Triclinic Na4Tl4As3P from first principles

Na4Tl4As3P was modelled from NaInP (C2/m; itself a constructed crystal) by replacing 75% of the P by As in an ordered pattern, then replacing In by Tl.

Method
r2SCAN: meta-GGA DFT (our DFT code), gave the structure
PBEsol: plane-wave DFT (our DFT code), relaxed for itself
PET-OMAD-S: machine-learned potential, relaxed for itself

Computing times, on virtual CPUs of a shared AMD EPYC server
Method | k-points | One run
r2SCAN (our DFT code) | 5×4×4 | 3.4 min on 1 CPU
r2SCAN (VASP) | 5×4×4 | not given
PBEsol (our DFT code) | 5×4×4 | 1.9 min on 1 CPU
r2SCAN+rVV10 (VASP) | 5×4×4 | not given
sX-LDA (VASP) | 3×2×2 | not given
HSE06 (VASP) | 3×2×2 | not given
PET-OMAD-S | n/a | under 1 s on 1 CPU
One run is the wall time to compute the 12-atom cell from scratch, at fixed geometry with those k-points, plus any analysis of its bands, orbitals and charges, which differs between methods.

The formation energy's elemental references include orthorhombic P.

Structure
data_Na4Tl4As3P
_symmetry_space_group_name_H-M 'P1'
_symmetry_Int_Tables_number 1
_cell_length_a 5.641
_cell_length_b 8.324
_cell_length_c 8.639
_cell_angle_alpha 61.74
_cell_angle_beta 71.64
_cell_angle_gamma 73.8
loop_
_atom_site_label
_atom_site_fract_x
_atom_site_fract_y
_atom_site_fract_z
Na1 0.0149 0.8882 0.3374
Na2 0.5129 0.3961 0.3398
Na3 0.9879 0.1066 0.6638
Na4 0.4886 0.6151 0.6465
As1 0.8991 0.7197 0.7391
As2 0.4045 0.2217 0.7395
As3 0.0967 0.2768 0.2658
P1 0.5962 0.7814 0.2529
Tl1 0.5396 0.151 0.0751
Tl2 0.0319 0.6561 0.0747
Tl3 0.4624 0.8442 0.9325
Tl4 0.9654 0.3431 0.9329

Properties
Method | Formation energy (eV/atom) | Volume per atom (Å³) | Bulk modulus (GPa)
r2SCAN | −0.249 | 27.92 | n/a
PBEsol | −0.137 | 27.45 | n/a
PET-OMAD-S | −0.140 | 27.56 | 25

It has no band gap in r2SCAN.

Stability
At 0 K, PET-OMAD-S finds no imaginary vibration in a supercell of 24 atoms.